Relaxed structures from a DFT study of a Si vacancy near the interface of SiO2 on Si0.75Ge0.25(001) strained to Si

They can include metastable forms and reference structures, such as a clean host or a free molecule. Learned potentials proposed many of the starting structures, and made any amorphous part.

A periodic cell (Ge40H12O138Si225, charge +1, net moment 1 μB), relaxed in HSE06:
415
Lattice="10.8886 10.8886 0 -10.8886 10.8886 0 0.5327 0.1803 30.2467" pbc="T T T"
O -8.089 8.164 0.181
O 2.787 8.221 0.183
O -2.575 2.713 0.272
H 1.66 13.443 0.318
O -2.6 13.596 0.279
Si 1.645 7.111 0.612
Si -6.96 9.284 0.631
Si 3.881 9.369 0.647
Si -6.48 15.039 0.648
Si 4.351 14.97 0.64
Si 1.642 17.962 0.623
Si 7.424 7.466 0.735
Si -9.591 12.157 0.717
Si -1.732 20.034 0.744
Si -1.445 3.77 0.844
Si -3.407 7.379 0.774
Si -1.719 9.142 0.822
Si -3.64 12.427 0.788
Si 7.234 12.458 0.77
Si -1.502 14.656 0.907
Si 1.121 12.234 0.974
Si 2.817 5.432 1.873
Si -5.328 8.132 1.918
Si 5.562 8.264 1.946
Si 2.759 16.254 1.87
Si -2.59 16.491 1.927
Si -2.561 5.513 1.982
Si 0.097 8.193 2.016
Si -8.06 10.899 1.974
Si 2.764 10.946 2.04
Si 0.083 19.096 1.972
Si 8.296 10.87 2.103
Si -5.221 13.607 2.088
Si 5.653 13.645 2.055
Si 0.061 2.601 2.174
Si -2.638 10.854 2.196
Si -0.245 13.473 2.475
Si 4.197 6.823 3.239
Si -4.14 15.298 3.191
Si 1.512 4.059 3.318
Si -9.416 9.542 3.348
Si 4.178 17.616 3.253
Si -3.904 4.138 3.388
Si -1.189 6.783 3.395
Si -4.084 9.471 3.389
Si 1.435 9.557 3.388
Si 6.852 9.581 3.414
Si -6.686 12.256 3.351
Si 4.191 12.302 3.35
Si 1.427 14.921 3.353
Si -1.212 17.721 3.388
Si 9.623 12.177 3.523
Si -1.665 12.189 3.893
Si -8 8.167 4.644
Si -2.597 8.161 4.717
Si 2.856 8.181 4.7
Si -8.005 13.638 4.712
Si 2.843 13.643 4.736
Ge 5.526 16.318 4.742
Si -2.594 19.111 4.716
Si -2.58 2.757 4.776
Ge 0.155 5.393 4.764
Ge 5.517 5.526 4.821
Ge -5.317 10.902 4.778
Ge 5.505 10.93 4.798
Ge 0.11 16.31 4.767
Ge 0.138 21.717 4.835
Ge 0.048 10.834 4.871
Ge -3.583 12.287 5.847
Ge -3.947 6.811 6.145
Ge 1.572 6.779 6.143
Si -6.702 9.501 6.131
Si 4.165 9.511 6.149
Si -6.652 14.928 6.142
Ge 1.541 17.731 6.135
Si -1.217 4.046 6.173
Si -1.247 9.4 6.214
Ge -9.355 12.278 6.157
Ge 1.495 12.268 6.164
Ge 6.934 12.304 6.182
Si -1.243 14.968 6.189
Si 4.182 14.96 6.155
Ge -3.912 17.778 6.184
Si -1.264 20.385 6.192
Si -5.108 13.62 7.35
Si -2.572 5.411 7.519
Si 0.158 8.099 7.546
Si -5.333 8.186 7.52
Si 5.545 8.217 7.55
Si -7.997 10.875 7.515
Si -2.535 10.863 7.509
Si 2.842 10.866 7.538
Si 8.303 10.893 7.548
Si 0.11 13.621 7.55
Si 5.545 13.649 7.55
Si -2.559 16.336 7.531
Si 2.873 16.334 7.539
Si 0.135 19.065 7.527
Si 0.137 2.722 7.556
Si 2.921 5.405 7.551
Si -6.558 12.276 8.739
Si 1.545 4.047 8.884
Si -1.22 6.763 8.878
Si 4.224 6.822 8.909
Si -3.951 9.538 8.858
Si 1.496 9.491 8.886
Si 6.932 9.546 8.901
Si -1.234 12.246 8.905
Si 4.185 12.27 8.864
Si 9.649 12.262 8.914
Si -3.893 14.956 8.864
Si 1.517 14.961 8.885
Si 6.959 14.962 8.893
Si -1.206 17.705 8.88
Si 4.21 17.721 8.901
Si 1.514 20.415 8.875
Si -2.569 8.162 10.193
Ge -5.327 10.916 10.238
Si -7.912 13.607 10.189
Si -2.578 19.057 10.218
Ge 0.147 5.388 10.267
Si 2.864 8.185 10.281
Ge 0.13 10.851 10.283
Ge 5.533 10.921 10.269
Si -2.567 13.623 10.284
Si 2.886 13.625 10.263
Si 8.307 13.63 10.292
Ge -5.284 16.308 10.261
Ge 0.131 16.301 10.266
Ge 5.588 16.33 10.275
Si 2.862 19.088 10.271
Ge 0.133 21.753 10.277
Si -1.275 9.469 11.626
Ge -9.291 12.257 11.621
Si -1.266 20.367 11.63
Si -1.214 4.058 11.688
Ge -3.896 6.836 11.674
Ge 1.527 6.782 11.681
Si -6.702 9.576 11.65
Si 4.178 9.564 11.67
Ge -3.979 12.301 11.698
Ge 1.548 12.251 11.67
Ge 6.9 12.306 11.709
Si -6.641 14.944 11.66
Si -1.217 14.95 11.688
Si 4.231 14.957 11.673
Ge -3.891 17.706 11.678
Ge 1.528 17.683 11.678
Si 0.193 2.711 12.999
Si 2.94 5.411 13.049
Si 0.058 8.109 13.003
Si -5.321 8.242 12.973
Si 5.566 8.226 12.976
Si -2.643 10.813 12.975
Si 8.248 10.817 12.974
Si 0.162 13.602 13.031
Si 0.059 19.002 13.006
Si -2.536 5.43 13.074
Si -8.005 10.902 13.111
Si 2.873 10.896 13.126
Si -2.537 16.31 13.084
Si 2.931 16.312 13.06
Si -5.341 13.671 13.152
Si 5.538 13.678 13.157
Si -1.262 12.173 14.232
Si 9.648 12.176 14.212
Si 1.436 9.434 14.31
Si 4.28 17.779 14.349
Si 1.443 20.33 14.3
Si 1.576 4.041 14.381
Si 4.28 6.878 14.351
Si -3.997 9.523 14.409
Si 6.894 9.518 14.402
Si 1.569 14.933 14.39
Si -1.239 6.803 14.48
Si -6.698 12.307 14.545
Si 4.186 12.307 14.549
Si -3.899 15.019 14.487
Si 6.989 15.028 14.479
Si -1.236 17.689 14.482
Si 0.021 10.755 15.58
Si 10.915 10.758 15.572
Si 2.823 8.151 15.688
Si -2.499 13.531 15.675
Si 8.4 13.535 15.651
Si 2.821 19.047 15.684
Ge 0.222 5.408 15.771
Ge 5.785 5.745 15.831
Ge -5.104 5.751 15.826
Si -2.622 8.212 15.796
Si 8.265 8.209 15.792
Ge 0.216 16.295 15.785
Si 3.025 2.966 15.936
Ge -5.297 10.914 15.885
Ge 5.594 10.91 15.878
Si 3.022 13.855 15.94
O 1.068 0.888 16.315
O 1.071 11.78 16.305
Si -0.806 3.629 16.938
Si -0.806 14.51 16.952
Si 4.214 4.602 17.065
Si 1.82 6.569 17.099
Si -6.92 9.615 17.077
Si 3.977 9.609 17.077
Si -1.471 9.754 17.074
Si 9.418 9.755 17.06
Si -3.58 12.054 17.129
Si 7.315 12.058 17.109
Si 4.214 15.495 17.061
Si 1.82 17.463 17.096
Si 0.807 2.024 17.441
O 2.317 2.633 17.432
Si 0.81 12.903 17.444
O 2.317 13.518 17.437
Ge -3.952 7.185 17.508
Ge 6.942 7.18 17.504
O 3.032 5.603 17.624
O -2.512 10.908 17.622
O 8.383 10.915 17.607
O 3.033 16.498 17.62
H -7.857 10.548 17.757
H 3.038 10.542 17.756
H -1.267 4.024 18.279
O -5.856 14.875 18.327
H -1.261 14.901 18.297
O 5.033 14.882 18.324
O 1.094 7.207 18.405
O -0.891 8.962 18.386
O -4.07 12.92 18.419
O 6.822 12.928 18.395
O 1.101 18.106 18.403
O -0.89 19.854 18.372
Si -5.559 8.576 18.617
Si 5.342 8.572 18.617
O 0.299 1.273 18.777
O 0.309 12.13 18.771
Si -4.562 14.304 19.095
Si 6.329 14.304 19.085
Si -0.25 18.577 19.143
O -3.335 4.484 19.151
O -1.298 6.433 19.202
Si -0.252 7.681 19.153
O -3.337 15.373 19.156
O -1.291 17.324 19.191
Si -2.874 6.033 19.393
Si -2.866 16.921 19.388
O -4.979 9.876 19.453
O 5.931 9.868 19.452
O -6.142 7.553 19.766
O 4.762 7.551 19.77
Si 0.024 1.288 20.364
Si 0.03 12.153 20.359
O 0.174 8.168 20.632
O -5.051 14.001 20.587
O 5.843 13.992 20.576
O 0.17 19.072 20.621
O -1.557 12.096 20.73
O 9.328 12.117 20.743
O 0.662 2.653 20.911
Si 5.636 10.431 20.947
O 0.67 13.519 20.896
O -3.141 6.328 20.979
Si -5.265 10.432 20.952
O -10.193 10.823 20.961
O 0.696 10.803 20.972
O -6.258 11.7 21.022
O 4.636 11.692 21.001
O -3.125 17.225 20.974
O 3.25 3.011 21.228
O 3.257 13.886 21.225
Si -6.327 7.691 21.374
Si 4.578 7.693 21.378
Si 4.709 13.247 21.443
Si -6.187 13.258 21.452
Si 0.038 9.459 21.595
O -3.858 10.915 21.552
O 7.034 10.925 21.557
O 1.591 15.875 21.645
Si 0.042 20.364 21.581
O 1.585 5.003 21.68
O 3.06 7.283 21.739
O 3.043 18.17 21.735
Si 1.782 3.382 21.805
O -5.963 9.221 21.779
O 4.937 9.224 21.779
O -1.547 9.721 21.82
O 9.348 9.737 21.82
Si -2.303 11.15 21.826
Si 8.588 11.164 21.836
Si 1.785 14.257 21.79
O -5.361 6.704 22.199
O 5.551 6.716 22.207
Si -3.873 6.128 22.416
Si -3.851 17.021 22.414
Si 2.342 6.109 22.584
Si 2.319 16.988 22.563
O -3.924 4.574 22.881
O -3.905 15.463 22.867
O 0.751 9.184 23.007
O 5.205 13.43 22.973
O -5.697 13.455 22.983
O 0.768 20.085 22.985
O 1.541 2.831 23.3
O -2.164 11.825 23.278
O 8.726 11.831 23.293
O 1.533 13.718 23.287
O 3.481 5.274 23.372
O 3.446 16.165 23.38
O -3.178 6.973 23.61
O 1.311 17.619 23.648
O -3.143 17.852 23.611
O 1.379 6.753 23.701
Si -4.692 14.409 23.82
Si 6.184 14.396 23.826
H 1.993 3.235 24.044
H 1.962 14.139 24.036
Si 0.654 8.105 24.199
Si 0.661 19 24.169
O -0.867 7.738 24.504
O -0.866 18.708 24.526
O -3.694 13.454 24.649
Si -2.821 12.097 24.715
Si 8.077 12.106 24.734
O 7.192 13.455 24.663
Si 3.928 5.128 24.903
Si -2.312 7.237 24.949
O 5.304 15.227 24.902
O -5.542 15.26 24.905
Si 3.9 16.011 24.908
Si -2.292 18.141 24.954
O -3.736 10.819 25.157
O 7.173 10.823 25.185
O 1.312 8.707 25.53
O 1.396 19.564 25.472
O 2.764 4.207 25.568
O 4.045 6.576 25.589
O 2.719 15.121 25.584
O 4.054 17.459 25.588
O -1.598 12.336 25.741
O -2.188 5.847 25.784
O 9.308 12.356 25.751
O -2.113 16.752 25.783
O -2.934 8.4 25.9
O 7.929 8.382 25.914
O -5.454 8.828 25.983
O 5.417 8.842 25.972
H -8.029 10.634 26.114
H 2.821 10.647 26.122
Si -4.019 9.574 26.16
Si 6.86 9.571 26.17
O 0.751 2.716 26.396
O 0.723 13.585 26.372
Si -6.357 7.665 26.677
Si 4.515 7.681 26.67
Si -8.735 9.467 26.653
Si 2.123 9.488 26.686
Si -0.742 2.261 26.869
Si 2.02 3.596 26.86
Si -0.767 13.138 26.855
Si 1.995 14.448 26.859
O -1.539 3.633 27.225
Si -1.951 5.204 27.248
O -1.564 14.509 27.213
Si -1.932 16.09 27.245
O -7.657 8.413 27.29
O 3.214 8.422 27.284
O -7.801 13.55 27.634
O 3.067 13.487 27.585
O -3.98 10.213 27.659
O 6.883 10.187 27.678
O 5.229 15.047 27.677
O -5.623 15.062 27.684
O 1.592 4.825 27.806
O -5.517 6.839 27.801
O 5.357 6.859 27.799
O 1.103 10.011 27.837
O 1.081 20.868 27.756
O 1.569 15.622 27.872
O -0.753 6.046 27.976
O -5.545 12.355 28.023
O 5.346 12.357 27.986
O -3.318 16.278 28.045
O -0.745 16.88 28.036
O -0.542 1.213 28.095
O -3.329 5.345 28.076
O -0.581 12.101 28.091
Si -6.339 13.734 28.285
Si 4.513 13.709 28.263
Si -4.891 16.362 28.338
Si 5.978 16.329 28.351
Si -4.759 11.126 28.74
Si 6.124 11.146 28.734
Si 0.552 5.548 28.801
Si 11.03 10.796 28.781
Si 0.159 10.863 28.834
Si 0.554 16.377 28.863
O 9.928 9.783 29.416
O 1.363 6.738 29.542
O -0.911 9.852 29.525
O -5.802 10.184 29.545
O 1.368 17.591 29.548
H -3.108 7.313 29.58
H 7.684 7.363 29.557
O 5.058 10.25 29.568
O -3.701 11.811 29.75
O 7.199 11.837 29.715
O 4.332 13.995 29.848
O 0.027 4.46 29.863
O -6.458 14.037 29.879
H 2.396 2.405 30.015
O 0.045 15.324 29.98
O 5.718 16.23 29.956
O -5.112 16.275 29.955
O -9.908 11.254 30.081
O 1.019 11.459 30.06

A periodic cell (Ge40H12O138Si225), relaxed in HSE06:
415
Lattice="10.8886 10.8886 0 -10.8886 10.8886 0 0.5327 0.1803 30.2467" pbc="T T T"
O -8.066 8.181 0.18
O 2.805 8.208 0.186
O -2.564 2.71 0.276
H 1.658 13.444 0.346
O -2.563 13.602 0.291
Si 1.682 7.08 0.624
Si -6.933 9.295 0.637
Si 4.349 14.965 0.643
Si 1.659 17.986 0.626
Si 3.895 9.358 0.656
Si -9.539 12.182 0.731
Si -1.429 3.763 0.846
Si -3.395 7.36 0.767
Si -1.697 9.11 0.816
Si 7.244 12.459 0.781
Si -6.313 15.031 0.776
Si -3.428 18.317 0.808
Si -1.719 20.04 0.77
Si -3.612 12.455 0.854
Si -1.495 14.679 0.946
Si 1.115 12.234 0.998
Si 2.879 5.412 1.877
Si -5.316 8.115 1.913
Si 2.751 16.253 1.863
Si -2.554 5.5 1.981
Si 0.117 8.158 2.009
Si 5.573 8.261 1.954
Si -7.986 10.946 1.984
Si 2.762 10.931 2.042
Si -2.558 16.474 2.039
Si 0.133 19.166 1.964
Si 8.3 10.877 2.119
Si 5.65 13.64 2.057
Si 0.079 2.6 2.179
Si -2.616 10.815 2.181
Si -4.985 13.726 2.297
Si -0.26 13.455 2.508
Si 4.175 17.61 3.244
Si 1.548 4.053 3.315
Si 4.234 6.807 3.264
Si -9.367 9.593 3.345
Si 4.179 12.3 3.348
Si -3.905 4.133 3.386
Si -1.18 6.765 3.395
Si -4.073 9.449 3.382
Si 1.448 9.521 3.384
Si 6.85 9.59 3.419
Si -6.586 12.31 3.35
Si 1.407 14.93 3.352
Si -1.149 17.792 3.359
Si 9.632 12.186 3.526
Si -3.576 15.13 3.724
Si -1.655 12.104 3.905
Si -8.009 8.159 4.635
Si -2.594 8.139 4.714
Si 2.876 8.162 4.686
Si -7.962 13.643 4.714
Si 2.82 13.644 4.723
Ge 0.092 16.349 4.746
Ge 5.516 16.309 4.736
Si -2.59 19.12 4.712
Si -2.58 2.758 4.776
Ge 0.174 5.379 4.756
Ge -5.329 10.862 4.773
Ge 5.494 10.935 4.796
Ge -5.302 16.396 4.756
Ge 0.154 21.732 4.835
Ge 0.059 10.774 4.858
Ge -3.582 12.194 5.841
Si -1.589 15.032 5.813
Ge -3.954 6.796 6.14
Ge 1.586 6.768 6.135
Si -6.712 9.476 6.125
Si 4.119 9.546 6.14
Ge -9.334 12.291 6.148
Ge 1.426 12.291 6.134
Si -6.604 14.953 6.121
Si 4.16 14.956 6.144
Ge 1.523 17.733 6.125
Si -1.211 4.045 6.168
Ge 6.905 6.948 6.173
Si -1.242 9.363 6.219
Ge 6.924 12.311 6.176
Si -1.265 20.402 6.178
Si -5.098 13.596 7.318
Si -0.125 13.668 7.324
Si 0.144 2.722 7.549
Si -2.576 5.401 7.512
Si 2.939 5.397 7.534
Si 0.16 8.07 7.542
Si -5.358 8.154 7.515
Si 5.501 8.271 7.548
Si -2.564 10.798 7.511
Si -7.999 10.868 7.504
Si 2.788 10.901 7.519
Si 8.297 10.904 7.539
Si 5.526 13.65 7.539
Si 2.832 16.32 7.52
Si -2.615 16.37 7.453
Si 0.124 19.075 7.513
Si -6.555 12.269 8.72
Si 1.369 14.943 8.748
Si -1.283 12.259 8.836
Si 4.15 12.28 8.844
Si -3.904 14.965 8.818
Si -1.236 17.697 8.827
Si 1.553 4.049 8.871
Si -1.225 6.748 8.876
Si 4.209 6.838 8.896
Si -3.977 9.494 8.861
Si 1.475 9.495 8.868
Si 6.91 9.571 8.892
Si 9.645 12.267 8.903
Si 6.945 14.957 8.882
Si 4.176 17.695 8.891
Si 1.504 20.415 8.863
Si -2.585 8.138 10.191
Ge -5.34 10.902 10.225
Ge 0.095 10.874 10.232
Si -7.913 13.597 10.171
Si -2.593 13.627 10.246
Si 2.788 13.638 10.175
Ge -5.296 16.309 10.229
Ge 0.093 16.299 10.222
Si -2.601 19.052 10.181
Ge 0.144 5.377 10.259
Si 2.845 8.194 10.266
Ge 5.506 10.94 10.257
Si 8.296 13.63 10.281
Ge 5.565 16.319 10.262
Si 2.844 19.082 10.257
Ge 0.121 21.75 10.265
Si -1.296 9.481 11.595
Si 9.601 9.469 11.602
Si -6.718 9.569 11.638
Ge -9.299 12.253 11.605
Ge 1.518 12.252 11.634
Si -6.65 14.947 11.637
Si 4.166 14.947 11.616
Ge 1.498 17.672 11.646
Si -1.224 4.053 11.677
Ge -3.916 6.82 11.667
Ge 1.511 6.789 11.667
Si 4.161 9.569 11.654
Ge -3.995 12.302 11.674
Ge 6.881 12.311 11.696
Si -1.241 14.947 11.657
Ge -3.907 17.705 11.653
Si 0.182 2.703 12.984
Si 2.928 5.413 13.027
Si 0.038 8.121 12.979
Si -5.336 8.236 12.96
Si 5.551 8.226 12.955
Si -2.66 10.816 12.956
Si 8.23 10.811 12.952
Si 0.14 13.603 13.004
Si 2.905 16.309 13.032
Si 0.037 18.997 12.984
Si -2.553 5.422 13.062
Si -8.02 10.896 13.098
Si 2.848 10.903 13.098
Si -5.357 13.67 13.133
Si 5.491 13.68 13.117
Si -2.555 16.308 13.06
Si -1.277 12.173 14.216
Si 9.635 12.166 14.191
Si 4.267 6.878 14.333
Si 1.419 9.439 14.291
Si 4.261 17.77 14.328
Si 1.424 20.325 14.283
Si 1.563 4.042 14.358
Si -4.013 9.523 14.393
Si 6.875 9.516 14.385
Si 1.548 14.931 14.367
Si 6.956 15.022 14.449
Si -1.256 6.808 14.457
Si -6.714 12.305 14.53
Si 4.162 12.306 14.528
Si -3.914 15.018 14.468
Si -1.257 17.685 14.463
Si 0.004 10.756 15.567
Si 10.896 10.751 15.561
Si 8.373 13.526 15.617
Ge 0.206 5.409 15.745
Si 2.808 8.153 15.668
Si -2.516 13.529 15.658
Si 2.807 19.042 15.665
Ge -5.121 5.747 15.811
Ge 5.77 5.742 15.815
Si -2.639 8.211 15.783
Si 8.242 8.203 15.777
Ge 0.198 16.292 15.766
Si 3.008 2.968 15.916
Ge -5.313 10.911 15.873
Ge 5.573 10.909 15.861
Si 3.005 13.856 15.92
O 1.041 0.872 16.329
O 1.052 11.771 16.308
Si -0.834 3.629 16.901
Si -0.824 14.508 16.936
Si 4.2 4.599 17.049
Si 9.395 9.748 17.041
Si 4.199 15.492 17.047
Si 1.805 6.566 17.074
Si -6.933 9.606 17.066
Si 3.962 9.604 17.069
Si -1.488 9.752 17.059
Si -3.595 12.054 17.116
Si 7.297 12.057 17.089
Si 1.805 17.458 17.075
Si 0.782 2.032 17.429
O 2.291 2.641 17.41
Si 0.795 12.905 17.436
O 2.301 13.522 17.419
Ge -3.965 7.182 17.497
Ge 6.921 7.178 17.496
O 3.018 5.602 17.605
O -2.526 10.909 17.611
O 8.364 10.913 17.591
O 3.018 16.494 17.607
H -7.873 10.537 17.746
H 3.021 10.536 17.747
H -1.304 4.029 18.238
O -5.873 14.874 18.317
H -1.279 14.899 18.281
O 5.017 14.88 18.314
O 1.079 7.204 18.381
O -0.905 8.962 18.373
O -4.084 12.922 18.408
O 6.812 12.932 18.377
O 1.087 18.107 18.382
O -0.908 19.853 18.357
Si -5.569 8.574 18.611
Si 5.321 8.566 18.619
O 0.286 1.32 18.79
O 0.309 12.149 18.778
O -3.352 4.487 19.149
Si -0.261 7.68 19.135
Si -4.576 14.305 19.084
Si 6.315 14.304 19.073
O -3.352 15.375 19.146
Si -0.263 18.576 19.123
O -1.308 6.433 19.192
O -1.302 17.321 19.172
Si -2.885 6.035 19.389
O -4.993 9.877 19.448
Si -2.877 16.922 19.377
O 5.914 9.861 19.455
O 4.744 7.548 19.778
O -6.138 7.55 19.768
Si 0.022 1.298 20.377
Si 0.034 12.151 20.365
O 0.178 8.164 20.613
O -5.059 14.005 20.579
O 5.834 13.986 20.565
O 0.161 19.068 20.601
O -1.553 12.089 20.735
O 9.326 12.12 20.756
O -10.198 10.817 20.941
O 0.672 13.51 20.924
O 0.664 2.644 20.963
O -3.137 6.327 20.98
Si -5.262 10.428 20.951
Si 5.633 10.421 20.953
O 0.702 10.796 20.964
O -6.247 11.701 21.035
O 4.635 11.685 21.015
O -3.119 17.225 20.968
O 3.259 13.878 21.245
O -7.634 13.892 21.257
Si -6.321 7.688 21.377
Si 4.58 7.682 21.39
Si 4.714 13.242 21.45
O -3.849 10.899 21.546
Si -6.177 13.26 21.465
Si 0.047 9.447 21.584
O 7.035 10.915 21.556
Si 0.04 20.358 21.565
O 1.596 4.986 21.745
O 1.596 15.869 21.664
O 3.051 18.16 21.738
O 3.07 7.261 21.773
O -5.963 9.22 21.779
O 4.939 9.215 21.789
O -1.538 9.707 21.812
O 9.348 9.731 21.814
Si -2.295 11.135 21.827
Si 8.588 11.157 21.842
Si 1.789 14.251 21.812
Si 1.792 3.365 21.854
O -5.349 6.709 22.206
O 5.565 6.708 22.209
Si -3.86 6.134 22.423
Si -3.833 17.021 22.413
Si 2.358 6.097 22.639
Si 2.329 16.983 22.576
O -3.912 4.58 22.89
O -3.88 15.463 22.865
O 0.765 9.169 22.993
O 5.227 13.429 22.974
O -5.67 13.461 22.989
O 0.775 20.077 22.963
O 1.571 2.799 23.345
O -2.151 11.799 23.282
O 8.727 11.814 23.301
O 1.542 13.718 23.313
O 3.496 5.271 23.436
O 3.458 16.164 23.393
O -3.159 6.981 23.616
O -3.121 17.853 23.609
O 1.391 6.755 23.744
O 1.323 17.622 23.657
Si -4.659 14.41 23.826
Si 6.199 14.395 23.833
H 2.037 3.183 24.091
H 1.958 14.152 24.061
Si 0.668 8.119 24.212
Si 0.675 19.009 24.164
O -0.857 7.767 24.521
O -0.851 18.719 24.527
O -3.655 13.453 24.642
Si -2.795 12.091 24.723
Si 8.098 12.106 24.749
O 7.21 13.455 24.667
O 5.314 15.22 24.908
O -5.491 15.258 24.925
Si 3.918 16.019 24.923
Si 3.969 5.106 24.96
Si -2.3 7.252 24.961
Si -2.273 18.141 24.958
O -3.717 10.826 25.179
O 7.195 10.827 25.214
O 1.334 8.744 25.527
O 1.419 19.591 25.453
O 2.839 4.146 25.625
O 2.73 15.148 25.609
O 4.096 17.474 25.582
O 4.082 6.548 25.658
O -1.563 12.337 25.734
O 9.346 12.375 25.742
O -2.168 5.859 25.79
O -2.087 16.753 25.784
O -2.929 8.407 25.918
O 7.945 8.38 25.916
O 5.436 8.831 26.007
O -5.439 8.854 26.038
H -8.001 10.636 26.146
H 2.864 10.653 26.148
Si -3.998 9.593 26.2
Si 6.879 9.568 26.193
O 0.81 2.687 26.449
O 0.735 13.606 26.387
Si -6.343 7.67 26.696
Si 4.538 7.675 26.724
Si -8.726 9.469 26.661
Si 2.147 9.5 26.702
Si -0.707 2.264 26.878
Si 2.064 3.588 26.927
Si -0.753 13.142 26.864
Si 2.012 14.457 26.881
O -1.495 3.647 27.212
O -1.566 14.506 27.213
Si -1.934 5.21 27.253
O -7.662 8.396 27.292
O 3.221 8.42 27.3
Si -1.913 16.092 27.25
O 3.085 13.475 27.577
O 6.907 10.181 27.699
O -3.934 10.25 27.69
O 5.237 15.04 27.677
O 1.073 20.863 27.747
O 1.583 4.858 27.785
O -5.509 6.831 27.813
O 1.123 10.027 27.844
O -7.778 13.603 27.793
O -5.613 15.092 27.767
O 5.374 6.88 27.875
O 1.601 15.614 27.917
O -0.756 6.064 27.997
O 5.364 12.349 27.989
O -5.524 12.373 28.044
O -3.296 16.301 28.044
O -0.713 16.868 28.032
O -0.547 1.211 28.103
O -3.322 5.329 28.066
O -0.572 12.1 28.092
Si 4.525 13.699 28.266
Si -6.285 13.753 28.398
Si 5.988 16.318 28.356
Si -4.855 16.384 28.41
Si 0.557 5.557 28.809
Si 11.056 10.811 28.792
Si 0.168 10.865 28.845
Si 6.136 11.14 28.75
Si -4.73 11.154 28.776
Si 0.573 16.381 28.891
O -0.895 9.838 29.52
O 9.957 9.815 29.451
O -5.774 10.182 29.544
O 1.379 6.732 29.553
H -3.102 7.287 29.575
O 5.065 10.246 29.572
O 1.378 17.613 29.553
H -3.139 18.215 29.623
O 7.208 11.836 29.728
O -3.716 11.856 29.814
O 4.336 13.987 29.847
O 0.036 4.451 29.856
O -9.821 11.301 30.034
O -6.271 14 30.007
O 0.06 15.344 30.014
O 5.729 16.216 29.958
O -5.017 16.286 30.027
H 2.465 2.481 30.091
O 1.015 11.468 30.073
